Relaxed point defects in YTh3Ni8 (Fmmm)

Each is one defect in a periodic cell, named by the atoms that it adds and removes. Nearby atoms may have rearranged, and its site needn't be the most stable one. Unless it was free, the lattice is the bulk crystal's, which may come from another functional.

One interstitial H atom (HNi8Th3Y), relaxed in r2SCAN with the lattice free:
13
Lattice="4.138 -0.0246 3.7691 0.0001 0.0002 7.5383 0.0272 -6.9223 -18.8456" pbc="T T T"
Ni 2.036 -5.796 -13.354
Y 0.036 -6.897 -11.328
Th 4.012 -6.913 -11.328
Ni 2.036 -5.796 -9.302
H 2.099 -5.896 -7.559
Ni 4.109 -4.616 -5.64
Th 2.005 -3.52 -3.79
Ni 4.109 -4.616 -1.94
Ni 4.066 -2.284 -1.897
Th 2.011 -3.435 -0.021
Ni 4.066 -2.284 1.855
Ni 2 -1.225 1.877
Ni 2 -1.225 5.62
